Relaxed surfaces of LaLuO3 (Pnma)

Miller indices refer to the conventional cell with roughly a = 6.0 Å, b = 8.4 Å, c = 5.8 Å. A slab's termination, or an adsorbate's site, needn't be the most stable one. Unless it was free, the lattice is the bulk crystal's, which may come from another functional.

A (001) slab (32 La, 32 Lu and 96 O atoms), relaxed in r2SCAN:
160
Lattice="12.0178 0 0 6.0089 16.7442 0 0 0 26.6318" pbc="T T F"
O 12.953 4.275 8.039
O 6.943 16.635 8.037
O 12.866 12.549 8.148
O 3.416 2.09 8.185
O 6.742 4.429 8.224
O 12.803 8.265 8.189
O 6.869 8.369 8.152
O 15.399 10.431 8.217
O 9.4 10.488 8.234
O 6.804 12.655 8.193
O 12.739 16.499 8.224
La 5.709 10.456 8.621
La 5.879 2.094 8.66
O 8.458 2.092 8.744
La 11.719 10.462 8.656
La 11.874 6.193 8.782
La 5.866 14.723 8.785
Lu 2.91 0.058 8.871
Lu 2.911 4.124 8.863
La 5.81 6.432 8.884
La 11.81 14.489 8.88
La 12.276 2.08 8.977
Lu 8.729 4.192 9.001
O 9.407 6.354 9.039
Lu 8.841 8.485 8.986
Lu 14.788 8.46 8.963
Lu 14.842 12.432 8.974
Lu 8.785 12.461 8.978
Lu 14.728 16.736 8.993
O 3.338 6.31 9.078
O 9.353 14.614 9.072
O 15.396 14.567 9.067
O 10.771 0.483 9.98
O 10.774 3.678 9.985
O 4.774 8.819 10.123
O 10.769 12.116 10.145
O 4.692 0.519 10.192
O 4.716 3.672 10.175
O 10.725 8.956 10.226
O 4.733 11.957 10.195
O 1.82 0.638 10.58
O 1.848 3.614 10.609
O 8.022 8.758 10.89
O 14.025 8.77 10.87
O 8.035 12.146 10.893
O 14.017 12.158 10.87
O 8.072 0.157 10.955
O 8.098 4.033 10.966
O 12.391 6.275 11.028
O 6.424 14.646 11.017
O 6.351 6.32 11.108
O 12.332 14.605 11.11
La 9.34 2.082 11.608
La 3.384 2.106 11.662
Lu 6.073 4.211 11.802
Lu 12.039 4.194 11.753
Lu 12.081 8.377 11.816
La 9.393 10.456 11.845
La 15.421 10.456 11.805
Lu 6.07 12.533 11.807
Lu 12.087 12.509 11.85
Lu 6.05 16.721 11.753
Lu 12.061 16.713 11.804
La 2.795 6.322 11.916
Lu 6.076 8.417 11.851
La 14.768 14.623 11.933
La 8.759 6.31 11.985
La 8.812 14.562 11.969
O 5.879 2.093 12.441
O 11.732 2.086 12.394
O 11.82 10.446 12.574
O 5.811 10.476 12.599
O 4.308 4.806 12.997
O 10.362 4.849 13.034
O 4.268 7.781 12.978
O 16.331 13.184 12.993
O 10.339 16.063 13.038
O 16.349 16.115 12.991
O 10.368 7.788 13.137
O 10.327 13.095 13.111
O 7.364 16.16 13.435
O 13.332 4.723 13.461
O 13.344 7.691 13.534
O 7.358 13.221 13.538
O 7.318 4.812 13.579
O 7.335 7.743 13.58
O 13.322 13.178 13.575
O 13.282 16.153 13.594
O 2.807 2.074 13.998
O 8.815 2.104 13.972
O 14.892 10.465 14.13
O 8.727 10.458 14.177
La 11.817 6.19 14.602
La 5.754 6.251 14.639
La 5.755 14.682 14.587
Lu 9.08 0.045 14.72
La 12.398 2.083 14.726
Lu 3.073 4.137 14.722
La 11.808 14.694 14.655
Lu 3.068 0.005 14.755
La 6.407 2.083 14.766
Lu 9.074 4.161 14.764
Lu 3.048 8.341 14.768
Lu 9.054 8.349 14.818
Lu 9.035 12.567 14.818
Lu 15.087 12.583 14.769
La 12.397 10.478 14.91
La 6.336 10.454 14.963
O 3.319 6.233 15.461
O 9.387 14.647 15.544
O 15.364 14.692 15.464
O 9.428 6.274 15.554
O 5.068 8.529 15.617
O 5.093 12.405 15.605
O 5.012 0.398 15.701
O 11.026 0.386 15.681
O 5.004 3.786 15.702
O 11.039 3.774 15.678
O 10.834 9.011 15.991
O 10.862 11.986 15.963
O 1.711 0.584 16.345
O 7.778 0.447 16.449
O 7.738 3.584 16.376
O 1.756 3.744 16.427
O 13.706 8.891 16.379
O 13.729 12.044 16.396
O 7.767 8.856 16.591
O 7.77 12.051 16.586
O 6.383 6.195 17.505
O 12.358 6.242 17.5
O 6.403 14.726 17.533
O 12.352 14.682 17.493
Lu 5.775 0.088 17.609
Lu 11.846 0.113 17.585
Lu 5.829 4.06 17.598
Lu 11.79 4.089 17.594
Lu 5.715 8.364 17.578
La 9.272 10.452 17.595
Lu 5.725 12.565 17.571
La 2.797 6.117 17.692
Lu 11.924 8.43 17.701
Lu 11.925 12.496 17.709
La 14.823 14.804 17.688
La 8.871 6.351 17.787
O 5.453 10.464 17.828
La 8.869 14.565 17.79
La 2.706 2.09 17.915
La 14.892 10.466 17.912
La 8.714 2.084 17.95
O 12.405 2.116 18.338
O 3.726 8.127 18.348
O 15.756 12.801 18.348
O 6.385 2.059 18.354
O 3.853 4.176 18.424
O 9.809 4.283 18.379
O 12.43 10.462 18.386
O 9.799 16.637 18.383
O 15.882 16.741 18.42
O 9.948 8.263 18.534
O 9.949 12.647 18.532
